Relaxed point defects in Te3S5Ga8 (R3m)

Each is one defect in a periodic cell, named by the atoms that it adds and removes. Nearby atoms may have rearranged, and its site needn't be the most stable one. Unless it was free, the lattice is the bulk crystal's, which may come from another functional.

One interstitial S atom (Ga32S21Te12, charge +2), loosely relaxed in r2SCAN+rVV10:
65
Lattice="-7.5417 -4.3542 8.1222 0 8.7085 8.1222 -7.5417 4.3542 -8.1222" pbc="T T T"
S -7.461 4.352 -7.744
Ga -9.305 3.145 -4.447
Ga -5.617 3.232 -4.223
Ga -7.476 6.515 -4.151
S -7.565 4.302 -3.274
Te -10.413 3.734 -1.224
Te -3.771 0.011 0.043
Te -12.959 3.405 0.01
Te -9.393 9.711 0.007
Te -11.264 0.088 0.111
Te -5.709 3.263 0.068
Te -7.587 6.401 0.105
Te -5.633 9.759 0.112
S -7.605 0.055 0.449
S -3.77 6.495 0.476
S -11.254 6.574 0.649
S -9.442 3.272 1.137
Ga -3.747 2.183 1.41
Ga -5.587 5.452 1.509
Ga -7.537 8.633 1.46
Ga -7.44 2.049 1.598
Ga -9.443 5.593 1.742
Ga -11.386 2.076 1.754
Ga -5.814 -1.186 3.781
Ga -3.764 2.287 3.827
Ga -9.439 -1.101 3.947
Ga -1.871 5.467 3.911
Ga -7.494 8.635 3.886
Ga -11.3 8.724 3.94
Ga -3.735 8.676 3.905
Ga -7.498 2.136 4.023
Ga -13.191 5.445 4
Ga -5.639 5.448 3.955
Ga -9.406 5.508 4.14
Ga -11.356 2.136 4.157
S -3.794 -0.052 4.495
S -1.854 3.244 4.845
S -9.352 9.786 4.829
S -5.602 3.259 4.946
S -3.744 6.518 4.931
S -5.634 9.77 4.857
S -11.323 -0.069 5.012
S -7.534 -0.053 4.954
S -13.238 3.275 5.043
S -9.408 3.25 4.972
S -7.469 6.547 5.031
S -11.344 6.582 5.02
Te -9.31 -1.077 8.197
Te -5.643 5.417 8.17
Te -9.412 5.456 8.246
Te -7.504 2.196 8.255
Ga -1.781 7.596 9.39
Ga -5.765 7.648 9.48
Ga -7.585 -2.379 9.634
Ga -9.466 1.134 9.606
Ga -11.281 4.248 9.603
Ga -7.51 4.386 9.638
Ga -3.749 4.383 9.638
Ga -13.209 7.638 9.573
Ga -9.376 7.658 9.631
Ga -5.563 1.201 9.685
Ga -7.528 4.351 12.06
S -9.415 5.43 13.033
S -5.653 5.467 13.041
S -7.544 2.183 13.054

One interstitial S atom (Ga32S21Te12, charge +4), loosely relaxed in r2SCAN+rVV10:
65
Lattice="-7.5417 -4.3542 8.1222 0 8.7085 8.1222 -7.5417 4.3542 -8.1222" pbc="T T T"
S -7.542 4.327 -7.716
Ga -9.4 3.243 -4.258
Ga -5.678 3.244 -4.26
Ga -7.539 6.488 -4.261
S -7.539 4.332 -3.243
Te -9.453 3.264 -0.034
Te -5.634 3.265 -0.033
Te -7.541 6.543 -0.009
Te -9.438 9.778 0.06
Te -5.647 9.776 0.06
S -7.538 -0.001 0.396
S -11.297 6.524 0.366
S -3.785 6.525 0.367
Ga -7.543 2.134 1.31
Ga -9.458 5.462 1.344
Ga -5.624 5.463 1.344
Ga -11.301 2.168 1.385
Ga -3.785 2.174 1.388
Ga -12.888 5.311 1.485
Ga -2.193 5.314 1.486
Ga -7.543 8.66 1.462
Ga -7.542 2.125 3.736
Ga -11.376 2.13 3.833
Ga -3.706 2.135 3.838
Ga -9.432 5.438 3.799
Ga -5.65 5.44 3.8
Ga -9.425 -1.118 3.914
Ga -5.656 -1.118 3.915
Ga -13.129 5.391 3.914
Ga -1.95 5.396 3.915
Ga -11.34 8.684 3.898
Ga -7.542 8.684 3.892
Ga -3.743 8.683 3.9
S -9.442 3.224 4.698
S -5.642 3.226 4.701
S -11.321 -0.022 4.82
S -7.54 0.012 4.836
S -3.757 -0.021 4.818
S -7.541 6.48 4.813
S -9.44 9.765 4.829
S -5.643 9.766 4.827
S -13.207 3.22 4.87
S -1.872 3.223 4.87
S -11.273 6.511 4.877
S -3.808 6.51 4.88
S -7.542 3.52 6.911
Te -9.395 -1.106 8.112
Te -5.688 -1.106 8.109
Te -9.419 5.431 8.074
Te -5.665 5.431 8.074
Te -11.303 8.654 8.166
Te -3.777 8.661 8.171
Te -7.54 2.317 8.953
Ga -7.541 -2.286 9.544
Ga -11.296 4.222 9.571
Ga -3.789 4.221 9.569
Ga -13.272 7.632 9.553
Ga -1.811 7.632 9.555
Ga -9.328 7.681 9.576
Ga -5.75 7.679 9.576
Ga -7.542 4.892 9.907
Ga -7.541 4.482 12.286
S -7.539 2.175 12.87
S -9.499 5.479 13.125
S -5.582 5.477 13.125

One interstitial S atom (Ga32S21Te12, charge -2), loosely relaxed in r2SCAN+rVV10:
65
Lattice="-7.5417 -4.3542 8.1222 0 8.7085 8.1222 -7.5417 4.3542 -8.1222" pbc="T T T"
S -7.58 4.398 -7.702
Ga -5.706 3.279 -4.272
Ga -9.443 3.288 -4.248
Ga -7.548 6.433 -4.177
S -7.536 4.263 -3.189
Te -11.34 0.02 0.043
S -4.039 6.699 0.026
Te -3.818 0.066 0.099
Te -9.447 3.275 0.053
Te -7.648 6.566 0.069
Te -5.725 9.833 0.105
Te -13.182 3.281 0.178
Te -5.627 3.347 0.183
S -7.562 0.02 0.435
S -11.393 6.539 0.434
Ga -7.551 2.127 1.44
Ga -9.58 5.493 1.436
Ga -11.279 2.153 1.498
Ga -3.7 2.235 1.513
Ga -5.626 5.641 1.464
Ga -7.622 8.732 1.476
S -2.752 5.569 2.854
Ga -0.756 4.75 3.446
Ga -9.43 -1.101 3.86
Ga -5.663 -1.08 3.863
Ga -11.275 2.161 3.909
Ga -7.512 2.201 3.859
Ga -3.639 2.255 3.928
Ga -9.475 5.486 3.86
Ga -5.594 5.64 3.918
Ga -3.898 8.56 3.931
Ga -11.336 8.7 3.888
Ga -7.609 8.729 3.894
Ga -13.174 5.5 3.973
S -3.796 -0.002 4.845
S -5.627 3.341 4.757
S -5.738 9.877 4.818
S -11.316 -0.022 4.855
S -7.543 0.014 4.862
S -13.141 3.227 4.852
S -9.397 3.283 4.856
S -11.259 6.566 4.948
S -7.674 6.564 4.851
S -9.484 9.834 4.863
S -1.798 3.012 5.085
S -4.265 6.82 5.313
Te -9.433 -1.244 7.955
Te -7.507 2.237 8.083
Te -5.737 5.418 8.236
Te -1.947 5.479 8.189
Te -9.465 5.411 8.29
Ga -9.74 1.168 8.857
Ga -7.587 -2.18 9.636
Ga -11.409 4.216 9.593
Ga -3.811 4.27 9.575
Ga -13.312 7.71 9.555
Ga -9.392 7.683 9.56
Ga -5.744 7.655 9.564
Ga -1.847 7.696 9.562
Ga -5.702 1.136 9.676
Ga -7.579 4.292 9.669
Ga -7.539 4.247 12.08
S -9.475 5.411 12.895
S -5.664 5.471 12.979
S -7.37 2.239 13.195

One interstitial S atom (Ga32S21Te12, charge -4), loosely relaxed in r2SCAN+rVV10:
65
Lattice="-7.5417 -4.3542 8.1222 0 8.7085 8.1222 -7.5417 4.3542 -8.1222" pbc="T T T"
S -7.586 4.228 -7.524
Ga -5.637 3.14 -4.16
Ga -7.589 6.43 -4.181
Ga -9.578 3.165 -4.118
S -7.595 4.237 -3.237
Te -7.425 6.491 -0.451
Te -9.446 2.942 -0.159
Te -5.651 9.683 0.036
Te -1.917 3.185 0.111
Te -11.372 -0.087 0.24
Te -13.159 3.16 0.245
Te -5.706 3.275 0.303
Te -9.251 9.584 0.305
S -7.531 -0.072 0.531
S -11.299 6.452 0.495
S -3.787 6.52 0.535
Ga -9.306 5.308 0.822
Ga -3.797 2.094 1.535
Ga -5.798 5.691 1.503
Ga -7.643 2.048 1.569
Ga -11.194 2.123 1.599
Ga -7.311 8.271 1.725
Ga -11.176 8.503 1.664
S -8.78 4.815 2.903
Ga -9.169 6.963 3.572
Ga -9.419 -1.145 3.943
Ga -5.742 -1.145 3.946
Ga -3.888 2.184 3.936
Ga -1.934 5.429 3.894
Ga -5.937 5.655 3.937
Ga -3.776 8.707 3.922
Ga -11.157 2.15 4.032
Ga -7.76 2.181 4.008
Ga -13.152 5.472 3.974
Ga -11.5 8.681 4.042
Ga -7.508 9.157 4.096
S -13.203 3.208 4.799
S -5.775 3.311 4.799
S -11.327 -0.071 4.863
S -7.557 -0.093 4.94
S -3.911 0.049 4.934
S -1.944 3.243 4.884
S -3.757 6.526 4.86
S -11.476 6.587 5.043
S -7.335 6.919 5.231
S -9.943 9.93 5.182
S -5.305 9.905 5.159
S -9.472 2.767 5.371
Te -7.494 2.093 8.242
Te -5.547 5.326 8.249
Te -9.354 5.379 8.202
Te -3.76 8.616 8.279
Ga -7.583 -2.353 9.644
Ga -9.504 1.074 9.589
Ga -11.297 4.301 9.602
Ga -7.476 4.288 9.608
Ga -5.72 7.532 9.63
Ga -9.35 7.557 9.633
Ga -5.558 1.063 9.681
Ga -13.316 7.435 9.677
Ga -1.864 7.474 9.715
Ga -7.576 4.326 12.028
S -7.598 2.132 13.002
S -9.403 5.38 13.02
S -5.844 5.44 13.111

One interstitial S atom (Ga32S21Te12, charge +1, atomic moments summing to 0.6 μB), loosely relaxed in r2SCAN+rVV10:
65
Lattice="-7.5417 -4.3542 8.1222 0 8.7085 8.1222 -7.5417 4.3542 -8.1222" pbc="T T T"
S -7.463 4.371 -7.73
Ga -9.282 3.143 -4.428
Ga -5.602 3.247 -4.248
Ga -7.509 6.514 -4.217
S -7.524 4.306 -3.3
Te -10.236 3.789 -1.294
Te -9.404 9.723 0.027
Te -3.776 0.008 0.075
Te -11.229 0.097 0.098
Te -5.755 3.258 0.057
Te -1.852 3.272 0.065
Te -7.593 6.429 0.104
Te -5.632 9.785 0.089
Te -13.072 3.315 0.182
S -7.598 0.047 0.472
S -3.777 6.5 0.484
S -11.282 6.528 0.64
S -9.423 3.294 1.09
Ga -3.792 2.21 1.407
Ga -5.604 5.451 1.494
Ga -7.522 8.655 1.452
Ga -7.458 2.058 1.608
Ga -11.346 2.105 1.729
Ga -9.45 5.587 1.728
Ga -5.783 -1.185 3.813
Ga -3.772 2.3 3.821
Ga -5.644 5.436 3.942
Ga -1.877 5.447 3.91
Ga -7.487 8.642 3.875
Ga -11.3 8.703 3.939
Ga -3.742 8.677 3.9
Ga -9.428 -1.096 3.956
Ga -7.504 2.144 4.032
Ga -13.192 5.442 4.016
Ga -11.35 2.128 4.129
Ga -9.406 5.498 4.13
S -3.766 -0.027 4.479
S -9.352 9.761 4.823
S -1.873 3.244 4.865
S -3.755 6.517 4.92
S -5.628 9.78 4.851
S -11.312 -0.073 5.011
S -7.521 -0.049 4.966
S -9.41 3.249 4.987
S -13.241 3.259 5.02
S -5.613 3.263 4.96
S -7.466 6.549 5.014
S -11.332 6.57 5.033
Te -5.65 5.408 8.191
Te -7.515 2.18 8.258
Te -9.405 5.448 8.257
Ga -1.754 7.617 9.413
Ga -5.76 7.638 9.511
Ga -7.537 -2.276 9.585
Ga -9.477 1.111 9.601
Ga -11.299 4.257 9.597
Ga -3.755 4.335 9.635
Ga -7.515 4.359 9.647
Ga -13.193 7.672 9.552
Ga -9.378 7.653 9.638
Ga -5.601 1.161 9.711
Ga -7.523 4.339 12.07
S -9.416 5.425 13.029
S -7.557 2.175 13.069
S -5.646 5.452 13.055

One interstitial S atom (Ga32S21Te12, charge -1, atomic moments summing to 0.6 μB), loosely relaxed in r2SCAN+rVV10:
65
Lattice="-7.5417 -4.3542 8.1222 0 8.7085 8.1222 -7.5417 4.3542 -8.1222" pbc="T T T"
S -7.575 4.391 -7.684
Ga -9.456 3.286 -4.256
Ga -5.691 3.278 -4.272
Ga -7.535 6.453 -4.214
S -7.542 4.303 -3.229
Te -11.33 0.013 0.033
Te -9.441 3.267 0.04
S -4.004 6.676 0.04
Te -3.816 0.062 0.095
Te -13.179 3.268 0.144
Te -7.617 6.57 0.089
Te -5.727 9.822 0.102
Te -5.635 3.34 0.182
S -7.559 0.015 0.431
S -11.375 6.537 0.443
Ga -7.556 2.115 1.441
Ga -9.552 5.475 1.43
Ga -11.278 2.15 1.482
Ga -3.706 2.234 1.502
Ga -5.6 5.621 1.476
Ga -7.617 8.738 1.49
S -2.668 5.707 2.812
Ga -9.432 -1.1 3.858
Ga -5.677 -1.08 3.869
Ga -11.269 2.15 3.896
Ga -7.528 2.187 3.863
Ga -3.699 2.238 3.922
Ga -0.975 4.884 3.89
Ga -13.148 5.46 3.924
Ga -9.472 5.465 3.854
Ga -5.629 5.636 3.938
Ga -3.912 8.573 3.934
Ga -11.342 8.704 3.88
Ga -7.611 8.742 3.909
S -13.154 3.228 4.841
S -5.642 3.334 4.773
S -5.741 9.884 4.841
S -11.314 -0.022 4.861
S -7.55 0.006 4.872
S -3.799 0.011 4.856
S -9.408 3.275 4.861
S -11.29 6.544 4.911
S -7.682 6.562 4.855
S -9.496 9.837 4.869
S -1.808 3.03 5.109
S -4.24 6.797 5.296
Te -9.435 -1.251 7.952
Te -7.458 2.245 8.014
Te -5.734 5.429 8.236
Te -1.941 5.47 8.187
Te -9.464 5.404 8.282
Ga -9.656 1.168 8.812
Ga -7.584 -2.203 9.587
Ga -5.665 1.141 9.609
Ga -11.404 4.213 9.592
Ga -7.579 4.269 9.635
Ga -3.811 4.28 9.571
Ga -13.287 7.698 9.553
Ga -9.386 7.675 9.555
Ga -5.745 7.662 9.567
Ga -1.857 7.687 9.557
Ga -7.569 4.267 12.048
S -9.479 5.406 12.901
S -5.686 5.449 12.974
S -7.345 2.208 13.211

Ga in place of one Te atom (Ga33S20Te11, charge +1), loosely relaxed in r2SCAN+rVV10:
64
Lattice="-7.5417 -4.3542 8.1222 0 8.7085 8.1222 -7.5417 4.3542 -8.1222" pbc="T T T"
S -7.482 4.27 -7.658
Ga -5.653 3.204 -4.224
Ga -9.417 3.263 -4.224
Ga -7.5 6.495 -4.189
S -7.524 4.311 -3.211
Te -3.726 0.039 0.038
Te -7.587 6.461 0.033
Te -5.652 3.259 0.078
Te -5.668 9.662 0.078
Te -9.394 9.835 0.063
Te -9.839 3.261 0.154
S -7.59 0.046 0.412
S -3.74 6.466 0.415
S -11.284 6.723 0.436
Ga -7.673 2.131 1.407
Ga -3.651 2.19 1.435
Ga -9.558 5.512 1.437
Ga -5.601 5.488 1.429
Ga -14.681 1.919 1.518
Ga -7.59 8.626 1.467
Ga -11.788 1.955 1.555
Ga -5.676 -1.043 3.844
Ga -7.586 2.184 3.848
Ga -13.196 5.426 3.818
Ga -1.88 5.447 3.848
Ga -9.434 -1.074 3.901
Ga -3.749 2.175 3.862
Ga -5.652 5.45 3.858
Ga -9.452 5.467 3.857
Ga -7.565 8.664 3.89
Ga -3.764 8.653 3.865
Ga -11.326 8.762 3.892
Ga -11.395 2.124 3.962
S -9.495 3.265 4.815
S -5.666 3.258 4.801
S -1.852 3.261 4.832
S -11.355 6.552 4.826
S -11.328 -0.052 4.934
S -7.538 0.027 4.891
S -3.788 0.008 4.868
S -13.215 3.322 4.919
S -7.555 6.495 4.879
S -3.755 6.496 4.884
S -5.658 9.728 4.859
S -9.427 9.8 4.888
Te -9.099 -1.123 8.224
Ga -5.677 -0.779 8.2
Te -7.571 2.329 8.151
Te -9.447 5.488 8.214
Te -5.669 5.543 8.16
Te -11.366 8.648 8.154
Ga -5.571 1.331 9.443
Ga -9.425 1.128 9.542
Ga -5.726 7.751 9.53
Ga -11.285 4.212 9.56
Ga -7.519 4.471 9.605
Ga -3.783 4.452 9.582
Ga -13.236 7.494 9.578
Ga -9.388 7.703 9.585
Ga -1.817 7.663 9.587
Ga -7.535 4.403 12.024
S -7.515 2.186 12.928
S -9.442 5.448 12.985
S -5.661 5.524 13.029

Ga in place of one Te atom (Ga33S20Te11, charge -1), loosely relaxed in r2SCAN+rVV10:
64
Lattice="-7.5417 -4.3542 8.1222 0 8.7085 8.1222 -7.5417 4.3542 -8.1222" pbc="T T T"
S -7.524 4.294 -7.636
Ga -9.395 3.254 -4.224
Ga -5.678 3.251 -4.223
Ga -7.488 6.513 -4.214
S -7.544 4.312 -3.179
Te -3.743 -0.003 0.056
Te -9.749 3.287 0.126
Te -5.63 3.252 0.072
Te -7.53 6.494 0.07
Te -9.416 9.775 0.114
Te -5.637 9.751 0.09
Te -11.398 0.134 0.165
S -7.585 0.025 0.41
S -3.694 6.476 0.441
S -11.294 6.58 0.51
Ga -7.682 2.137 1.373
Ga -3.661 2.161 1.438
Ga -12.943 5.133 1.431
Ga -5.555 5.477 1.429
Ga -14.596 2.007 1.482
Ga -12.007 2.467 1.532
Ga -9.487 5.502 1.462
Ga -7.529 8.666 1.48
Ga -9.473 -1.069 3.833
Ga -5.68 -1.073 3.829
Ga -7.602 2.198 3.811
Ga -11.431 2.234 3.9
Ga -3.749 2.185 3.859
Ga -13.195 5.447 3.875
Ga -9.44 5.467 3.895
Ga -5.643 5.452 3.859
Ga -1.865 5.45 3.906
Ga -11.298 8.691 3.923
Ga -7.527 8.685 3.9
Ga -3.761 8.679 3.868
S -7.572 0.027 4.808
S -3.784 0.001 4.831
S -9.453 3.275 4.845
S -5.676 3.257 4.792
S -11.334 0.005 4.865
S -1.888 3.26 4.866
S -7.517 6.517 4.884
S -3.768 6.517 4.89
S -11.283 6.553 4.942
S -9.403 9.793 4.892
S -5.638 9.762 4.874
S -13.249 3.298 5.039
Ga -5.829 -0.877 7.478
Te -9.404 5.428 8.199
Te -5.643 5.455 8.21
Te -9.135 -1.15 8.282
Te -7.411 2.116 8.288
Ga -9.43 7.691 9.525
Ga -5.745 7.695 9.524
Ga -9.403 1.101 9.598
Ga -11.278 4.235 9.557
Ga -7.51 4.333 9.605
Ga -3.774 4.298 9.623
Ga -13.244 7.589 9.589
Ga -1.811 7.636 9.593
Ga -7.554 4.348 12.021
S -7.562 2.208 13.044
S -9.445 5.467 12.971
S -5.663 5.476 12.977

Ga in place of one Te atom (Ga33S20Te11, charge -3), loosely relaxed in r2SCAN+rVV10:
64
Lattice="-7.5417 -4.3542 8.1222 0 8.7085 8.1222 -7.5417 4.3542 -8.1222" pbc="T T T"
S -7.542 4.427 -7.612
Ga -7.505 6.549 -4.316
Ga -9.383 3.271 -4.226
Ga -5.66 3.29 -4.241
S -7.532 4.32 -3.2
Te -3.773 0.005 0.128
Te -9.449 3.241 0.076
Te -5.64 3.242 0.118
Te -1.858 3.259 0.09
Te -7.546 6.552 0.072
Te -9.432 9.807 0.124
Te -5.66 9.846 0.086
Te -11.323 0.147 0.157
S -7.542 -0.015 0.516
S -11.353 6.477 0.505
S -3.789 6.55 0.455
Ga -11.741 2.51 1.406
Ga -9.51 5.453 1.42
Ga -5.608 5.485 1.432
Ga -7.587 2.12 1.457
Ga -3.712 2.201 1.494
Ga -7.524 8.716 1.462
Ga -11.333 2.191 3.824
Ga -13.2 5.357 3.779
Ga -9.464 -1.089 3.886
Ga -5.665 -1.1 3.923
Ga -7.57 2.192 3.886
Ga -3.739 2.201 3.908
Ga -9.439 5.429 3.86
Ga -1.892 5.441 3.858
Ga -5.653 5.455 3.862
Ga -11.296 8.634 3.886
Ga -7.534 8.703 3.878
Ga -3.775 8.699 3.861
S -11.321 -0.041 4.912
S -7.558 0.004 4.884
S -3.759 0.003 4.877
S -9.386 3.298 4.905
S -5.658 3.28 4.852
S -1.913 3.307 4.905
S -11.28 6.508 4.905
S -7.532 6.535 4.855
S -3.785 6.54 4.87
S -9.419 9.779 4.863
S -5.651 9.788 4.853
S -13.199 3.251 4.981
Ga -5.675 -1.113 7.623
Te -7.515 2.158 8.23
Te -9.403 5.462 8.228
Te -5.663 5.417 8.263
Ga -5.6 0.576 9.448
Ga -7.126 -1.995 9.475
Ga -9.477 1.118 9.537
Ga -3.759 4.196 9.588
Ga -11.314 4.304 9.551
Ga -7.56 4.283 9.614
Ga -5.714 7.637 9.617
Ga -13.261 7.726 9.568
Ga -9.44 7.686 9.58
Ga -1.769 7.686 9.592
Ga -7.563 4.3 12.022
S -7.583 2.162 13.013
S -9.444 5.426 12.994
S -5.653 5.401 12.977

Ga in place of one Te atom (Ga33S20Te11, charge -2, atomic moments summing to 0.6 μB), loosely relaxed in r2SCAN+rVV10:
64
Lattice="-7.5417 -4.3542 8.1222 0 8.7085 8.1222 -7.5417 4.3542 -8.1222" pbc="T T T"
S -7.538 4.355 -7.627
Ga -7.494 6.538 -4.281
Ga -9.392 3.266 -4.218
Ga -5.665 3.273 -4.234
S -7.534 4.328 -3.198
Te -3.763 -0.006 0.095
Te -9.583 3.256 0.124
Te -5.646 3.255 0.084
Te -7.534 6.532 0.068
Te -9.429 9.801 0.111
Te -5.642 9.805 0.087
Te -11.354 0.135 0.158
S -7.562 0.002 0.467
S -11.307 6.537 0.499
S -3.734 6.516 0.452
Ga -7.623 2.127 1.418
Ga -14.624 2.176 1.394
Ga -9.487 5.481 1.442
Ga -5.578 5.483 1.43
Ga -3.716 2.178 1.47
Ga -11.869 2.467 1.472
Ga -7.53 8.702 1.466
Ga -13.195 5.407 3.815
Ga -9.456 -1.081 3.864
Ga -5.669 -1.086 3.883
Ga -11.393 2.217 3.87
Ga -7.577 2.19 3.85
Ga -3.763 2.188 3.885
Ga -9.435 5.448 3.877
Ga -5.647 5.447 3.863
Ga -1.883 5.446 3.88
Ga -11.3 8.668 3.905
Ga -7.534 8.698 3.886
Ga -3.768 8.694 3.87
S -5.672 3.271 4.843
S -11.32 -0.012 4.885
S -7.56 0.015 4.857
S -3.77 0.002 4.866
S -9.424 3.278 4.866
S -1.904 3.276 4.869
S -11.279 6.532 4.915
S -7.522 6.528 4.87
S -3.78 6.531 4.879
S -9.411 9.787 4.881
S -5.648 9.779 4.864
S -13.228 3.283 5.008
Ga -5.745 -1.022 7.577
Te -9.415 5.447 8.207
Te -5.656 5.436 8.241
Te -9.305 -1.133 8.267
Te -7.452 2.124 8.257
Ga -5.474 0.693 9.481
Ga -9.434 1.105 9.568
Ga -11.298 4.273 9.56
Ga -7.55 4.3 9.6
Ga -3.767 4.254 9.605
Ga -13.254 7.661 9.576
Ga -9.431 7.683 9.557
Ga -5.73 7.662 9.578
Ga -1.796 7.664 9.599
Ga -7.564 4.325 12.014
S -7.572 2.184 13.018
S -9.444 5.448 12.989
S -5.663 5.436 12.976

Ga in place of one S atom (Ga33S19Te12, charge +1), loosely relaxed in r2SCAN+rVV10:
64
Lattice="-7.5417 -4.3542 8.1222 0 8.7085 8.1222 -7.5417 4.3542 -8.1222" pbc="T T T"
Ga -7.543 5.986 -6.427
Ga -9.376 3.282 -4.124
Ga -5.713 3.279 -4.113
Ga -7.541 6.421 -4.033
S -7.541 4.304 -2.955
Te -11.467 -0.015 0.149
Te -3.617 -0.017 0.149
Te -5.611 3.247 0.057
Te -9.477 3.25 0.061
Te -7.544 6.579 0.064
Te -13.303 3.086 0.25
Te -5.727 9.949 0.167
Te -9.363 9.958 0.169
Te -1.788 3.094 0.256
S -7.54 0.013 0.403
S -11.326 6.517 0.445
S -3.763 6.517 0.441
Ga -7.544 2.117 1.412
Ga -9.486 5.474 1.425
Ga -5.602 5.472 1.421
Ga -11.272 2.15 1.54
Ga -3.821 2.147 1.538
Ga -7.548 8.699 1.512
Ga -9.429 -1.06 3.833
Ga -5.661 -1.067 3.836
Ga -11.279 8.663 3.841
Ga -3.823 8.656 3.839
Ga -11.294 2.158 3.948
Ga -7.543 2.17 3.851
Ga -3.797 2.155 3.945
Ga -13.185 5.427 3.877
Ga -9.426 5.433 3.857
Ga -5.662 5.431 3.854
Ga -1.902 5.426 3.882
Ga -7.549 8.674 3.922
S -11.288 -0.027 4.914
S -7.545 -0.016 4.852
S -3.801 -0.027 4.91
S -13.185 3.27 4.912
S -9.406 3.267 4.874
S -5.681 3.268 4.874
S -1.902 3.266 4.908
S -11.313 6.518 4.87
S -7.543 6.494 4.88
S -3.777 6.515 4.871
S -9.445 9.766 4.889
S -5.649 9.762 4.894
Ga -7.624 -3.655 6.967
Te -7.545 2.108 8.083
Te -9.458 5.446 8.114
Te -5.629 5.449 8.107
Ga -7.54 4.313 9.413
Ga -11.322 4.306 9.533
Ga -3.769 4.31 9.534
Ga -9.379 7.628 9.523
Ga -5.705 7.623 9.526
Ga -9.447 1.129 9.566
Ga -5.644 1.117 9.562
Ga -13.559 7.843 9.702
Ga -1.501 7.863 9.696
Ga -7.535 4.292 11.813
S -9.401 5.408 12.85
S -5.689 5.412 12.868
S -7.544 2.199 12.953

Ga in place of one S atom (Ga33S19Te12, charge +3), loosely relaxed in r2SCAN+rVV10:
64
Lattice="-7.5417 -4.3542 8.1222 0 8.7085 8.1222 -7.5417 4.3542 -8.1222" pbc="T T T"
Ga -7.548 4.331 -5.962
Ga -9.654 3.128 -4.133
Ga -5.445 3.137 -4.133
Ga -7.541 6.677 -4.126
S -7.548 4.326 -3.515
Te -11.32 0.041 0.017
Te -3.765 0.039 0.017
Te -13.177 3.26 0.024
Te -9.426 3.279 0.043
Te -5.655 3.279 0.038
Te -1.913 3.258 0.021
Te -7.541 6.547 0.032
Te -9.404 9.801 0.019
Te -5.684 9.8 0.024
S -7.545 0.027 0.38
S -11.296 6.541 0.377
S -3.789 6.536 0.374
Ga -7.54 2.113 1.421
Ga -9.489 5.493 1.417
Ga -5.597 5.49 1.416
Ga -11.296 2.191 1.462
Ga -3.791 2.189 1.461
Ga -7.546 8.698 1.468
Ga -9.369 -1.09 3.846
Ga -5.722 -1.09 3.847
Ga -7.544 2.175 3.849
Ga -9.432 5.444 3.846
Ga -5.654 5.446 3.845
Ga -13.186 5.497 3.813
Ga -1.899 5.496 3.811
Ga -11.356 8.648 3.839
Ga -3.731 8.647 3.837
Ga -11.271 2.177 3.873
Ga -3.818 2.174 3.873
Ga -7.547 8.653 3.882
S -13.172 3.301 4.841
S -5.664 3.272 4.848
S -1.912 3.299 4.836
S -11.245 0.008 4.903
S -7.545 0.008 4.879
S -3.848 0.007 4.906
S -9.424 3.272 4.851
S -11.323 6.513 4.867
S -7.543 6.512 4.865
S -3.761 6.513 4.865
S -9.459 9.716 4.891
S -5.631 9.72 4.882
Te -7.545 2.203 8.11
Te -9.435 5.463 8.123
Te -5.656 5.464 8.127
Ga -9.491 1.192 9.501
Ga -5.596 1.196 9.502
Ga -11.272 4.261 9.523
Ga -3.815 4.268 9.525
Ga -7.547 4.367 9.538
Ga -9.33 7.64 9.531
Ga -5.76 7.643 9.531
Ga -7.544 -1.893 9.589
Ga -12.923 7.479 9.611
Ga -2.165 7.473 9.614
Ga -7.543 4.348 11.958
S -7.543 2.175 12.941
S -9.421 5.44 12.941
S -5.667 5.441 12.943

Ga in place of one S atom (Ga33S19Te12, charge -1), loosely relaxed in r2SCAN+rVV10:
64
Lattice="-7.5417 -4.3542 8.1222 0 8.7085 8.1222 -7.5417 4.3542 -8.1222" pbc="T T T"
S -7.544 4.37 -7.654
Ga -9.429 3.229 -4.29
Ga -5.662 3.257 -4.247
Ga -7.644 6.47 -4.021
S -7.606 4.211 -3.214
Te -3.768 -0.001 0.014
Te -5.659 3.254 0.012
Te -7.541 6.523 0.025
Te -9.423 9.79 0.024
Te -5.652 9.798 0.031
Te -11.321 0.074 0.114
Te -9.49 3.235 0.108
Te -1.857 3.233 0.064
S -7.535 -0.012 0.396
Te -13.203 3.265 0.364
S -3.742 6.51 0.429
S -11.322 6.522 0.461
Ga -7.544 2.094 1.395
Ga -3.778 2.166 1.421
Ga -9.501 5.463 1.436
Ga -5.587 5.456 1.392
Ga -7.545 8.7 1.418
Ga -11.277 2.155 1.733
Ga -9.406 -1.126 3.82
Ga -5.66 -1.096 3.834
Ga -7.508 2.152 3.821
Ga -3.801 2.164 3.838
Ga -5.648 5.431 3.826
Ga -11.296 8.708 3.844
Ga -7.541 8.699 3.841
Ga -3.766 8.692 3.826
Ga -1.887 5.439 3.879
Ga -9.422 5.45 3.879
Ga -13.193 5.539 4.091
Ga -11.228 2.128 4.215
S -7.531 -0.02 4.836
S -3.78 -0.02 4.82
S -5.66 3.257 4.813
S -7.512 6.536 4.823
S -3.79 6.534 4.829
S -9.421 9.786 4.819
S -5.653 9.768 4.813
S -11.241 -0.164 4.9
Ga -13.226 3.267 4.884
S -9.248 3.286 4.898
S -2.046 3.273 4.901
S -11.225 6.642 4.921
Te -9.421 5.44 8.14
Te -5.659 5.425 8.15
Te -7.507 2.149 8.188
Ga -11.298 4.275 9.516
Ga -7.545 4.339 9.549
Ga -3.766 4.281 9.539
Ga -9.366 7.647 9.517
Ga -5.709 7.64 9.519
Ga -1.832 7.643 9.528
Ga -9.448 1.087 9.557
Ga -13.258 7.67 9.556
Ga -7.624 -2.286 9.758
Ga -5.601 1.213 9.753
Ga -7.552 4.355 11.966
S -9.428 5.432 12.929
S -5.654 5.449 12.945
S -7.622 2.289 13.033
